Relaxed surfaces of Sc3MgAl (Cmcm)

Miller indices refer to the conventional cell with roughly a = 4.8 Å, b = 18.3 Å, c = 4.8 Å. A slab's termination, or an adsorbate's site, needn't be the most stable one. Unless it was free, the lattice is the bulk crystal's, which may come from another functional.

A (151) slab (10 Al, 10 Mg and 30 Sc atoms), relaxed in PBEsol:
50
Lattice="6.7103 0 0 1.6833 12.5945 0 0 0 25.1067" pbc="T T F"
Mg 5.874 4.927 7.256
Mg 5.884 9.806 7.401
Sc 4.153 7.382 7.469
Sc 7.601 7.378 7.473
Al 2.517 9.78 7.613
Sc 4.135 12.302 7.591
Sc 7.624 12.299 7.572
Al 2.526 4.942 7.664
Sc 0.823 2.46 7.802
Sc 4.216 2.468 7.77
Mg 2.52 7.63 9.928
Al 5.875 7.632 9.877
Sc 0.771 5.151 9.956
Sc 4.266 5.16 9.967
Sc 4.226 10.131 9.994
Sc 7.526 10.136 10.012
Sc 4.187 0.237 10.119
Sc 0.85 0.228 10.163
Mg 2.531 2.73 10.162
Al 5.861 2.69 10.167
Al 2.509 5.366 12.398
Sc 4.205 7.879 12.391
Sc 7.543 7.861 12.384
Sc 0.817 2.94 12.543
Mg 5.883 5.406 12.485
Mg 5.859 0.485 12.621
Sc 4.215 2.951 12.564
Al 2.523 0.525 12.709
Sc 2.509 10.607 12.715
Sc 5.882 10.624 12.722
Mg 2.501 3.161 14.945
Al 5.88 3.201 14.94
Sc 4.181 5.663 14.943
Sc 0.845 5.654 14.988
Sc 0.765 0.731 15.14
Sc 5.899 8.349 15.095
Sc 2.489 8.354 15.113
Sc 4.26 0.74 15.151
Mg 4.194 10.855 15.178
Al 7.55 10.853 15.23
Sc 0.816 3.423 17.337
Sc 4.209 3.432 17.305
Al 2.506 0.949 17.442
Sc 2.58 6.184 17.515
Sc 5.801 6.186 17.535
Al 4.198 8.706 17.494
Sc 2.562 11.103 17.638
Sc 5.824 11.108 17.633
Mg 7.541 8.679 17.706
Mg 5.868 0.964 17.85

A (010) slab (4 Al, 4 Mg and 12 Sc atoms), relaxed in PBEsol:
20
Lattice="4.7432 0 0 0 4.7465 0 0 0 31.5322" pbc="T T F"
Sc 1.186 0 7.564
Sc 3.557 2.373 7.566
Mg 3.557 0 9.29
Al 1.186 2.373 9.287
Sc 1.186 0 11.061
Sc 3.557 2.373 11.063
Al 3.557 0 12.831
Mg 1.186 2.373 12.875
Sc 1.186 0 14.69
Sc 3.557 2.373 14.703
Sc 3.557 0 16.842
Sc 1.186 2.373 16.829
Al 1.186 0 18.701
Mg 3.557 2.373 18.658
Sc 3.557 0 20.472
Sc 1.186 2.373 20.469
Mg 1.186 0 22.242
Al 3.557 2.373 22.245
Sc 3.557 0 23.968
Sc 1.186 2.373 23.966

A (111) slab (8 Al, 8 Mg and 24 Sc atoms), relaxed in PBEsol with the first 16 atoms held:
40
Lattice="6.7103 0 0 1.6787 9.5436 0 0 0 27.4129" pbc="T T F"
Sc 0.838 4.477 11.389
Sc 4.193 4.476 11.389
Sc 4.193 8.032 12.024
Sc 7.548 8.039 12.025
Al 2.515 2.446 12.73
Mg 5.87 2.408 12.724
Al 5.87 5.918 13.35
Mg 2.515 5.956 13.357
Sc 0.836 0.325 14.056
Sc 4.191 0.332 14.057
Sc 0.836 3.887 14.692
Sc 4.191 3.888 14.692
Sc 4.191 7.449 15.328
Sc 7.546 7.442 15.327
Mg 2.512 1.819 16.027
Al 5.867 1.856 16.033
Sc 0.778 1.62 7.605
Sc 4.261 1.622 7.593
Sc 4.195 5.038 8.129
Sc 7.548 5.02 8.133
Sc 4.154 8.636 8.713
Sc 7.594 8.593 8.676
Mg 2.525 2.994 9.496
Al 5.864 3.057 9.508
Al 2.517 6.492 10.038
Mg 5.872 6.557 10.04
Sc 4.208 0.843 10.699
Sc 0.824 0.861 10.709
Al 2.532 5.334 16.674
Mg 5.847 5.357 16.714
Sc 2.481 9.306 17.316
Sc 5.898 9.293 17.3
Sc 4.194 3.235 18.008
Sc 0.833 3.255 18.023
Sc 7.574 6.777 18.658
Sc 4.176 6.894 18.677
Al 2.511 1.164 19.159
Mg 5.866 1.194 19.545
Al 5.849 4.693 19.776
Mg 2.542 4.374 20.178

A (001) slab (6 Al, 6 Mg and 18 Sc atoms), relaxed in PBEsol:
30
Lattice="4.7465 0 0 -2.3732 9.395 0 0 0 26.7581" pbc="T T F"
Mg 2.373 2.838 7.096
Sc 0 4.738 7.474
Sc 0 8.27 7.538
Al 2.373 6.52 7.564
Sc 0 1.088 7.652
Sc 2.373 1.083 9.739
Sc 2.373 4.589 9.725
Sc 2.373 8.396 9.846
Al 0 2.919 9.871
Mg 0 6.484 9.864
Al 2.373 6.426 12.138
Sc 0 1.124 12.227
Mg 2.373 2.908 12.163
Sc 0 4.688 12.2
Sc 0 8.316 12.201
Sc 2.373 8.271 14.531
Sc 2.373 1.079 14.557
Al 0 2.969 14.62
Sc 2.373 4.707 14.558
Mg 0 6.487 14.595
Sc 0 0.999 16.912
Mg 2.373 2.911 16.894
Al 2.373 6.476 16.888
Sc 0 4.806 17.033
Sc 0 8.312 17.019
Sc 2.373 8.307 19.106
Sc 2.373 1.125 19.22
Al 0 2.875 19.194
Sc 2.373 4.657 19.284
Mg 0 6.557 19.662

A (131) slab (16 Al, 16 Mg and 48 Sc atoms), relaxed in PBEsol:
80
Lattice="6.7103 0 0 -3.3483 21.316 0 0 0 26.7306" pbc="T T F"
Sc -0.875 17.71 7.594
Sc 2.567 17.686 7.587
Mg 4.213 15.213 7.755
Mg 5.868 5.033 7.948
Al 0.843 15.39 8.162
Al 2.522 4.586 8.252
Sc 0.793 2.28 8.815
Sc 4.246 2.297 8.801
Sc -0.846 12.868 8.808
Sc 2.534 12.875 8.775
Sc 2.564 20.686 9.11
Sc -0.869 20.711 9.16
Sc 0.79 10.121 9.269
Sc 4.251 10.113 9.266
Mg 2.518 7.467 9.415
Al -0.838 7.587 9.79
Mg 0.849 18.332 9.876
Al -2.512 18.359 9.861
Sc 0.807 5.26 10.403
Sc 4.226 5.273 10.411
Sc -0.912 15.956 10.398
Sc 2.602 15.957 10.397
Mg 2.525 2.936 11.119
Al 5.865 2.932 11.147
Mg 0.85 13.609 11.065
Al 4.194 13.568 11.069
Sc 0.84 0.494 11.549
Sc 4.194 0.494 11.534
Sc 2.513 11.203 11.619
Sc -0.825 11.192 11.651
Sc 0.898 8.486 12.022
Sc 4.143 8.508 12.041
Sc -0.839 19.192 12.12
Sc 2.529 19.196 12.128
Al 2.511 6.054 12.721
Mg -0.832 6.15 12.742
Al 0.841 16.766 12.734
Mg -2.509 16.832 12.812
Sc -0.861 14.394 13.317
Sc 2.545 14.4 13.327
Sc 0.812 3.747 13.403
Sc 4.219 3.753 13.413
Mg 5.866 1.316 13.918
Al 2.516 1.382 13.997
Mg 4.189 11.997 13.988
Al 0.847 12.093 14.01
Sc -2.52 20.267 14.602
Sc 0.848 20.271 14.611
Sc -0.786 9.639 14.689
Sc 2.46 9.661 14.709
Sc 0.845 6.944 15.112
Sc 4.182 6.955 15.079
Sc -0.836 17.653 15.196
Sc 2.517 17.654 15.181
Mg 0.833 15.211 15.611
Al 4.203 15.216 15.584
Mg 2.508 4.539 15.666
Al 5.874 4.579 15.661
Sc 0.755 2.19 16.334
Sc 4.27 2.192 16.333
Sc -0.868 12.875 16.32
Sc 2.55 12.887 16.327
Al 4.196 10.561 16.94
Mg -0.84 21.132 16.854
Al 2.521 21.105 16.87
Mg 0.84 10.68 17.316
Sc -0.894 8.034 17.465
Sc 2.567 8.027 17.462
Sc -2.554 18.777 17.621
Sc 0.878 18.752 17.57
Sc 4.203 5.28 17.923
Sc -0.889 15.85 17.93
Sc 2.565 15.868 17.915
Sc 0.823 5.273 17.956
Al 0.836 13.561 18.479
Al 2.515 2.758 18.569
Mg 4.199 13.115 18.782
Mg 5.855 2.934 18.975
Sc 4.232 0.438 19.137
Sc 0.79 0.462 19.144

A (1 11 1) slab (14 Al, 14 Mg and 42 Sc atoms), relaxed in PBEsol:
70
Lattice="6.7103 0 0 -1.665 20.7071 0 0 0 27.4384" pbc="T T F"
Sc 0.915 17.701 7.716
Sc 4.14 17.699 7.721
Mg 2.53 20.178 7.925
Al -0.827 19.909 8.427
Sc 0.843 14.739 9.099
Sc 4.208 14.739 9.106
Sc 2.491 1.525 9.369
Sc 5.896 1.528 9.371
Mg 4.196 3.948 9.76
Al 2.523 16.947 9.985
Mg -0.824 17.017 9.973
Al 0.838 3.846 10.088
Sc 0.844 11.76 10.531
Sc 4.206 11.77 10.538
Sc 5.93 6.247 10.732
Sc 0.931 19.322 10.676
Sc 4.127 19.321 10.675
Sc 2.473 6.255 10.755
Al -0.822 14.042 11.395
Mg 2.517 14.029 11.393
Al 4.189 0.869 11.71
Mg 0.843 0.869 11.773
Sc 0.846 8.731 12.029
Sc 4.2 8.757 12.025
Sc 0.863 16.331 12.298
Sc 4.19 16.322 12.287
Sc 2.575 3.28 12.367
Sc 5.819 3.271 12.359
Mg -0.821 11.067 12.831
Al 2.517 11.087 12.819
Al -0.837 18.631 13.043
Mg 2.541 18.678 13.087
Sc 0.847 5.747 13.289
Sc 4.196 5.808 13.302
Sc 0.839 13.347 13.725
Sc 4.21 13.34 13.714
Sc 2.518 0.172 14.137
Sc 5.868 0.233 14.149
Mg 2.509 8.009 14.351
Al 5.887 8.056 14.396
Mg -0.839 15.62 14.608
Al 2.533 15.6 14.619
Sc 0.896 2.709 15.079
Sc 4.14 2.7 15.072
Sc 4.187 10.356 15.14
Sc 0.859 10.365 15.152
Sc 0.85 17.93 15.413
Sc 4.204 17.956 15.409
Al 2.525 5.111 15.729
Mg 5.872 5.111 15.666
Al -0.838 12.645 16.043
Mg 2.533 12.658 16.046
Sc -0.88 20.44 16.707
Sc 2.577 20.432 16.683
Sc 0.923 7.366 16.763
Sc 4.119 7.365 16.763
Sc 0.843 14.917 16.9
Sc 4.206 14.927 16.907
Al 5.877 2.134 17.35
Al 2.526 9.74 17.453
Mg 5.874 9.67 17.466
Mg 2.519 2.031 17.678
Sc 0.818 4.452 18.068
Sc 4.224 4.455 18.07
Sc 0.841 11.948 18.332
Sc 4.206 11.948 18.339
Al 5.876 6.778 19.012
Mg 2.52 6.509 19.513
Sc 0.91 8.988 19.718
Sc 4.135 8.986 19.723

A (171) slab (10 Al, 10 Mg and 30 Sc atoms), relaxed in PBEsol:
50
Lattice="6.7103 0 0 -1.6696 15.0387 0 0 0 24.7432" pbc="T T F"
Mg 2.526 12.956 7.36
Sc 0.898 10.475 7.63
Sc 4.151 10.485 7.627
Al -0.833 12.819 7.823
Sc 2.479 0.297 8.252
Sc 5.907 0.299 8.266
Mg 4.195 2.749 8.312
Al 0.838 2.69 8.604
Sc 2.467 5.216 8.926
Sc 5.938 5.195 8.902
Sc 0.837 7.894 9.703
Sc 4.207 7.912 9.683
Al 2.524 10.323 9.995
Mg -0.831 10.387 9.983
Sc 0.915 12.777 10.155
Sc 4.135 12.783 10.167
Al 4.181 0.16 10.685
Mg 0.853 0.17 10.753
Sc 2.563 2.644 10.984
Sc 5.832 2.632 10.987
Sc 0.85 5.253 11.536
Sc 4.196 5.289 11.514
Mg 2.525 7.678 12.112
Al -0.836 7.725 12.152
Sc 0.866 10.138 12.371
Sc 4.18 10.141 12.372
Al -0.829 12.553 12.592
Mg 2.52 12.601 12.631
Sc 0.849 14.99 13.229
Sc 4.196 15.025 13.208
Sc 0.882 2.607 13.756
Sc 4.152 2.596 13.76
Mg 5.862 5.069 13.99
Al 2.534 5.08 14.058
Sc 0.911 7.495 14.576
Sc 4.13 7.501 14.588
Al 2.521 9.955 14.748
Mg -0.834 9.891 14.761
Sc 4.208 12.384 15.04
Sc 0.838 12.366 15.06
Sc 0.777 0.045 15.841
Sc 4.248 0.023 15.817
Al 5.877 2.55 16.139
Mg 2.519 2.491 16.432
Sc 0.808 4.94 16.477
Sc 4.236 4.942 16.491
Al 5.878 7.459 16.92
Sc 0.895 9.794 17.116
Sc 4.148 9.803 17.113
Mg 2.519 7.323 17.383

A (191) slab (12 Al, 12 Mg and 36 Sc atoms), relaxed in PBEsol:
60
Lattice="6.7103 0 0 1.6879 17.7825 0 0 0 26.3625" pbc="T T F"
Sc 4.265 14.136 7.667
Sc 7.497 14.133 7.666
Mg 5.883 16.623 7.655
Al 2.526 16.404 8.172
Sc 2.486 1.025 8.907
Sc 5.901 1.026 8.909
Mg 4.2 3.469 9.138
Sc 4.198 11.28 9.316
Sc 7.563 11.272 9.319
Al 0.833 3.385 9.473
Sc 2.472 5.846 9.997
Sc 5.931 5.833 9.977
Mg 2.524 13.632 9.97
Al 5.882 13.568 9.987
Sc 4.281 16.004 10.459
Sc 7.482 16.006 10.46
Sc 0.845 8.423 11.078
Sc 4.198 8.445 11.067
Al 4.19 0.559 11.292
Mg 0.842 0.568 11.362
Mg 5.88 10.836 11.666
Al 2.524 10.854 11.659
Sc 2.573 3.015 11.791
Sc 5.822 3.01 11.804
Sc 4.22 13.195 12.348
Sc 7.541 13.191 12.346
Sc 0.849 5.546 12.572
Sc 4.196 5.602 12.578
Al 2.52 15.548 12.877
Mg 5.89 15.603 12.916
Mg 2.513 7.877 13.447
Al 5.883 7.931 13.486
Sc 2.519 0.096 13.784
Sc 5.866 0.152 13.791
Sc 4.183 10.285 14.015
Sc 7.572 10.288 14.016
Sc 0.893 2.687 14.559
Sc 4.142 2.682 14.571
Mg 2.522 12.644 14.697
Al 5.879 12.626 14.704
Mg 5.872 5.129 15.001
Al 2.525 5.138 15.07
Sc 4.204 15.035 15.296
Sc 7.557 15.056 15.285
Sc 0.92 7.474 15.902
Sc 4.122 7.476 15.904
Mg 5.879 9.848 16.393
Al 2.52 9.912 16.376
Sc 2.472 17.647 16.385
Sc 5.931 17.634 16.365
Al 5.882 2.312 16.89
Sc 4.205 12.199 17.046
Sc 7.55 12.208 17.044
Mg 2.515 2.228 17.224
Sc 0.814 4.671 17.453
Sc 4.229 4.672 17.456
Al 5.876 7.076 18.191
Mg 2.519 6.856 18.707
Sc 0.905 9.346 18.696
Sc 4.138 9.344 18.696

A (131) slab (8 Al, 8 Mg and 24 Sc atoms), relaxed in PBEsol with the first 16 atoms held:
40
Lattice="6.7103 0 0 -1.6741 10.658 0 0 0 26.1023" pbc="T T F"
Mg 2.517 2.949 11.036
Al 5.872 2.982 11.054
Sc 0.838 0.561 11.66
Sc 4.193 0.555 11.657
Sc 0.84 8.512 12.113
Sc 4.196 8.519 12.116
Mg -0.838 6.125 12.737
Al 2.517 6.092 12.719
Sc 0.838 3.745 13.366
Sc 4.193 3.744 13.365
Al 2.515 1.398 14.011
Mg 5.87 1.365 13.993
Sc -0.838 9.629 14.614
Sc 2.517 9.635 14.618
Sc 0.838 6.934 15.074
Sc 4.193 6.928 15.071
Sc 0.8 7.084 7.579
Sc 4.239 7.064 7.574
Mg 5.884 4.585 7.72
Al 2.516 4.746 8.116
Sc 0.817 2.228 8.767
Sc 4.217 2.241 8.758
Sc 0.806 10.093 9.221
Sc 4.237 10.075 9.183
Al -0.839 7.702 9.845
Mg 2.522 7.688 9.854
Sc 0.779 5.308 10.363
Sc 4.257 5.308 10.362
Al 5.879 4.545 15.602
Mg 2.505 4.542 15.658
Sc 0.803 2.205 16.327
Sc 4.225 2.22 16.327
Al 4.188 10.54 16.92
Mg 0.849 10.642 17.221
Sc -0.902 8.031 17.449
Sc 2.58 8.01 17.432
Sc 0.786 5.211 17.927
Sc 4.241 5.216 17.904
Al 2.51 2.89 18.47
Mg 5.871 2.458 18.781

A (121) slab (14 Al, 14 Mg and 42 Sc atoms), relaxed in PBEsol with the first 26 atoms held:
70
Lattice="6.7103 0 0 0.0046 19.9522 0 0 0 26.202" pbc="T T F"
Mg 2.517 3.009 11.221
Al 5.872 3.045 11.234
Sc 0.84 8.671 11.461
Sc 4.196 8.678 11.464
Sc 2.519 14.681 11.826
Sc 5.874 14.683 11.827
Sc 0.838 0.741 12.192
Sc 4.193 0.734 12.19
Al 2.517 6.367 12.42
Mg 5.872 6.403 12.433
Mg 4.196 12.421 12.801
Al 0.84 12.457 12.813
Sc 2.519 18.083 13.041
Sc 5.874 18.09 13.044
Sc 0.838 4.142 13.407
Sc 4.193 4.141 13.406
Sc 5.872 10.146 13.769
Sc 2.517 10.153 13.772
Mg 0.84 15.814 14.012
Al 4.196 15.779 14
Al 2.515 1.917 14.393
Mg 5.87 1.881 14.38
Sc 0.838 7.55 14.624
Sc 4.193 7.543 14.621
Sc 2.517 13.554 14.987
Sc 5.872 13.553 14.986
Sc 2.582 12.511 7.622
Sc 5.82 12.511 7.647
Mg 5.873 4.634 7.858
Al 2.521 4.251 8.22
Sc 0.785 9.919 8.429
Sc 4.263 9.886 8.414
Sc 2.524 15.79 8.698
Sc 5.872 15.772 8.696
Mg 2.506 7.318 9.014
Sc 0.795 2.01 9.065
Sc 4.243 2.021 9.055
Al 5.883 7.458 9.308
Mg 0.853 13.559 9.705
Al 4.19 13.614 9.729
Sc 2.475 19.21 9.913
Sc 5.923 19.182 9.862
Sc 0.816 5.241 10.247
Sc 4.219 5.253 10.245
Sc 2.531 11.273 10.593
Sc 5.866 11.288 10.621
Al 0.842 16.884 10.824
Mg 4.199 16.944 10.844
Sc 0.873 19.58 15.292
Sc 4.162 19.589 15.296
Al 5.873 5.205 15.52
Mg 2.512 5.227 15.568
Mg 0.839 11.253 15.906
Al 4.197 11.298 15.9
Sc 2.526 16.928 16.193
Sc 5.865 17.039 16.222
Sc 0.835 2.965 16.588
Sc 4.197 2.969 16.59
Sc 2.566 8.997 16.882
Sc 5.822 9.02 16.911
Al 0.827 14.544 17.135
Al 5.869 0.703 17.352
Mg 4.231 14.703 17.389
Mg 2.518 0.689 17.746
Sc 0.785 6.2 17.722
Sc 4.244 6.212 17.709
Sc 2.554 12.302 18.019
Sc 5.844 12.283 18.036
Al 2.511 3.99 18.611
Mg 5.875 3.581 18.956

A (121) slab (14 Al, 14 Mg and 42 Sc atoms), relaxed in PBEsol with the first 28 atoms held:
70
Lattice="6.7103 0 0 0.0046 19.9522 0 0 0 26.565" pbc="T T F"
Al 2.517 6.367 11.203
Mg 5.872 6.403 11.216
Mg 4.196 12.421 11.584
Al 0.84 12.457 11.597
Sc 2.519 18.083 11.824
Sc 5.874 18.09 11.827
Sc 0.838 4.142 12.19
Sc 4.193 4.141 12.19
Sc 5.872 10.146 12.553
Sc 2.517 10.153 12.555
Mg 0.84 15.814 12.796
Al 4.196 15.779 12.783
Al 2.515 1.917 13.176
Mg 5.87 1.881 13.164
Sc 0.838 7.55 13.407
Sc 4.193 7.543 13.404
Sc 2.517 13.554 13.77
Sc 5.872 13.553 13.769
Sc 0.84 19.558 14.132
Sc 4.196 19.565 14.135
Al 5.87 5.239 14.363
Mg 2.515 5.274 14.375
Mg 0.838 11.293 14.744
Al 4.193 11.328 14.756
Sc 2.517 16.961 14.987
Sc 5.872 16.954 14.984
Sc 0.836 3.013 15.349
Sc 4.191 3.014 15.35
Sc 5.915 15.974 7.549
Sc 2.48 15.995 7.551
Sc 0.777 1.965 7.985
Sc 4.261 1.976 7.974
Mg 0.852 13.547 8.07
Al 4.195 13.762 8.431
Sc 5.914 19.22 8.652
Sc 2.487 19.252 8.689
Sc 0.841 5.227 9.08
Sc 4.192 5.238 9.081
Sc 2.498 11.369 9.447
Sc 5.895 11.377 9.435
Al 0.843 16.967 9.693
Mg 4.199 16.96 9.702
Mg 2.519 2.994 10.082
Al 5.87 3.058 10.101
Sc 0.883 8.635 10.224
Sc 4.155 8.661 10.264
Sc 2.461 14.665 10.568
Sc 5.933 14.667 10.566
Sc 0.825 0.691 10.933
Sc 4.207 0.693 10.922
Sc 2.549 9.038 15.653
Sc 5.839 9.044 15.66
Al 0.846 14.613 15.885
Mg 4.187 14.631 15.933
Al 5.867 0.839 16.295
Mg 2.513 0.969 16.621
Sc 4.224 6.361 16.569
Sc 0.822 6.456 16.598
Sc 2.515 12.367 16.956
Sc 5.877 12.375 16.958
Sc 4.258 18.347 17.169
Sc 0.775 18.366 17.185
Al 2.508 4.123 17.329
Mg 5.876 3.755 17.68
Al 0.836 10.095 17.717
Sc 5.917 15.628 18.05
Mg 4.202 10.078 18.105
Sc 2.469 15.627 18.071
Al 4.191 13.407 18.969
Mg 0.844 13.004 19.318

A (191) slab (12 Al, 12 Mg and 36 Sc atoms), relaxed in PBEsol:
60
Lattice="6.7103 0 0 1.6879 17.7825 0 0 0 25.0496" pbc="T T F"
Mg 5.879 16.225 7.242
Al 2.531 16.657 7.502
Sc 2.522 8.649 7.886
Sc 5.878 8.618 7.921
Sc 5.869 1.128 8.041
Sc 2.522 1.138 8.051
Mg 4.214 3.589 8.438
Mg 2.531 13.843 8.536
Al 0.829 3.442 8.779
Sc 4.162 11.159 8.859
Sc 7.597 11.161 8.863
Al 5.878 13.736 9.074
Sc 2.468 5.854 9.52
Sc 5.928 5.863 9.544
Sc 7.554 16.042 9.716
Sc 4.211 16.051 9.718
Mg 0.83 0.65 10.439
Al 4.205 0.625 10.41
Sc 0.844 8.379 10.432
Sc 4.2 8.384 10.43
Sc 2.575 3.033 11.109
Sc 5.817 3.046 11.135
Al 2.527 10.711 11.306
Mg 5.875 10.721 11.274
Sc 4.13 13.188 11.322
Sc 7.627 13.183 11.326
Al 2.521 15.553 12.145
Sc 0.867 5.547 12.185
Sc 4.175 5.562 12.198
Mg 5.886 15.496 12.16
Sc 2.54 0.135 12.852
Sc 5.848 0.151 12.864
Al 5.882 7.927 12.905
Mg 2.517 7.984 12.89
Sc 4.273 10.292 13.728
Sc 7.486 10.297 13.724
Al 5.875 12.768 13.744
Mg 2.528 12.759 13.775
Sc 0.898 2.651 13.914
Sc 4.14 2.665 13.94
Mg 5.884 5.047 14.611
Al 2.51 5.072 14.64
Sc 4.203 15.096 14.619
Sc 7.559 15.101 14.617
Sc 0.848 7.438 15.333
Sc 4.192 7.429 15.331
Sc 2.475 17.617 15.506
Sc 5.934 17.626 15.53
Al 2.524 9.743 15.976
Sc 4.24 12.321 16.19
Sc 7.516 12.319 16.187
Al 5.885 2.255 16.271
Mg 5.872 9.637 16.514
Mg 2.501 2.108 16.612
Sc 0.846 4.569 17.009
Sc 4.193 4.559 16.999
Sc 2.525 14.862 17.129
Sc 5.88 14.831 17.164
Al 5.872 6.823 17.548
Mg 2.524 7.255 17.807

A (191) slab (18 Al, 18 Mg and 54 Sc atoms), relaxed in PBEsol:
90
Lattice="6.7103 0 0 1.6879 17.7825 0 0 0 30.3674" pbc="T T F"
Mg 5.891 16.149 7.36
Al 2.525 16.597 7.607
Sc 5.879 8.624 7.826
Sc 2.52 8.659 7.82
Sc 2.521 1.062 8.088
Sc 5.874 1.063 8.109
Mg 4.196 3.503 8.506
Sc 4.168 11.184 8.704
Sc 7.589 11.185 8.703
Mg 2.52 13.828 8.671
Al 0.846 3.381 8.83
Al 5.885 13.702 9.199
Sc 2.469 5.829 9.453
Sc 5.932 5.825 9.451
Sc 4.209 16.014 9.839
Sc 7.556 16.018 9.849
Sc 0.835 8.357 10.328
Sc 4.208 8.367 10.33
Mg 0.856 0.636 10.502
Al 4.183 0.6 10.479
Al 2.519 10.688 11.06
Mg 5.883 10.725 11.057
Sc 2.576 3.012 11.182
Sc 5.817 3.007 11.184
Sc 4.118 13.131 11.422
Sc 7.641 13.135 11.435
Sc 0.848 5.529 12.103
Sc 4.195 5.555 12.123
Mg 5.87 15.45 12.267
Al 2.535 15.506 12.261
Mg 2.509 7.94 12.755
Al 5.887 7.954 12.812
Sc 2.536 0.122 12.945
Sc 5.853 0.108 12.906
Sc 4.187 10.318 13.425
Sc 7.568 10.328 13.436
Sc 0.839 2.671 13.94
Mg 2.537 12.74 13.946
Al 5.868 12.704 13.885
Sc 4.198 2.689 13.96
Mg 5.888 5.096 14.532
Al 2.509 5.101 14.56
Sc 4.21 15.082 14.723
Sc 7.55 15.071 14.713
Sc 0.855 7.474 15.188
Sc 4.186 7.46 15.179
Sc 2.519 17.635 15.644
Sc 5.889 17.645 15.655
Al 2.532 9.833 15.807
Mg 5.863 9.838 15.836
Mg 2.504 2.194 16.421
Sc 7.553 12.244 16.408
Sc 4.202 12.263 16.427
Al 5.883 2.23 16.482
Sc 0.853 4.616 16.942
Sc 4.183 4.606 16.931
Sc 2.505 14.812 17.423
Sc 5.898 14.826 17.461
Mg 2.531 6.994 17.612
Al 5.864 6.98 17.555
Al 4.193 17.211 18.107
Mg 7.569 17.266 18.1
Sc 7.556 9.379 18.244
Sc 4.193 9.405 18.265
Sc 0.923 1.803 18.946
Sc 4.11 1.798 18.933
Sc 2.465 11.922 19.185
Sc 5.934 11.927 19.183
Al 2.522 4.245 19.308
Mg 5.868 4.209 19.31
Mg 4.185 14.298 19.866
Al 7.568 14.334 19.889
Sc 0.832 6.567 20.037
Sc 4.206 6.577 20.039
Sc 2.52 16.702 20.528
Sc 5.883 16.699 20.518
Sc 2.571 9.104 20.915
Sc 5.819 9.109 20.916
Al 5.866 1.232 21.168
Al 4.194 11.553 21.537
Mg 2.521 1.106 21.697
Sc 0.873 3.75 21.663
Sc 4.162 3.749 21.665
Mg 7.555 11.43 21.861
Sc 2.52 13.872 22.279
Sc 5.877 13.871 22.259
Sc 2.521 6.275 22.547
Sc 5.872 6.31 22.542
Al 4.204 16.12 22.761
Mg 7.548 16.567 23.008

A (351) slab (16 Al, 16 Mg and 48 Sc atoms), relaxed in PBEsol:
80
Lattice="10.7887 0 0 5.212 14.0659 0 0 0 24.7656" pbc="T T F"
Mg 10.446 6.958 7.39
Mg 7.764 11.293 7.444
Sc 10.45 1.274 7.65
Sc 7.793 5.432 7.636
Sc 10.554 12.536 7.606
Sc 2.649 2.642 7.729
Sc 13.028 8.525 7.676
Al 5.149 4.115 7.811
Al 13.074 13.937 7.827
Sc 5.161 9.776 7.887
Mg 5.441 6.936 8.563
Mg 8.055 2.702 8.652
Al 8.124 14.017 8.724
Sc 5.441 1.397 8.752
Sc 8.102 8.512 8.812
Al 10.714 9.906 8.771
Sc 10.726 4.265 8.87
Sc 13.346 11.29 8.911
Sc 2.863 5.664 9.041
Sc 5.488 12.669 9.04
Sc 11.428 7.412 10.176
Sc 8.831 11.57 10.226
Sc 1.015 1.663 10.348
Sc 6.291 4.534 10.336
Al 8.804 6.037 10.301
Sc 8.959 0.391 10.394
Mg 3.664 3.178 10.449
Sc 3.604 8.627 10.366
Mg 11.491 13.073 10.389
Al 6.261 10.173 10.503
Sc 9.209 3.346 11.519
Sc 6.572 7.501 11.519
Sc 3.98 0.475 11.57
Al 6.573 1.847 11.566
Sc 12.12 4.671 11.626
Mg 9.201 8.917 11.571
Sc 11.886 10.355 11.643
Sc 14.789 11.635 11.731
Mg 6.623 13.008 11.697
Al 4.067 5.976 11.756
Sc 9.912 6.408 13.035
Al 9.846 12.068 13.01
Mg 7.289 5.035 13.068
Sc 12.815 7.688 13.123
Sc 12.581 13.372 13.14
Sc 10.28 0.631 13.247
Al 2.127 2.131 13.2
Sc 4.721 3.502 13.196
Mg 4.711 9.126 13.195
Sc 7.34 10.542 13.247
Mg 5.036 0.799 14.317
Al 7.652 7.87 14.263
Sc 7.685 2.315 14.417
Sc 10.53 3.586 14.371
Mg 2.421 4.97 14.376
Sc 10.308 9.416 14.399
Sc 7.621 13.509 14.43
Sc 5.082 6.473 14.539
Al 5.109 12.006 14.465
Sc 13.273 10.631 14.59
Sc 8.424 5.374 15.725
Sc 11.049 12.379 15.724
Sc 11.355 6.753 15.854
Sc 13.975 13.778 15.896
Sc 3.259 2.58 16.014
Al 5.788 4.026 16.042
Al 3.198 8.137 15.994
Sc 5.811 9.531 15.953
Mg 0.646 1.275 16.114
Mg 8.471 11.107 16.203
Al 11.627 4.106 16.939
Sc 8.751 8.267 16.879
Sc 6.052 1.335 17.037
Al 8.763 13.928 16.955
Sc 9.039 2.703 17.116
Sc 11.673 9.518 17.09
Sc 6.119 12.612 17.129
Sc 3.358 5.507 17.159
Mg 6.149 6.75 17.321
Mg 14.255 11.085 17.376
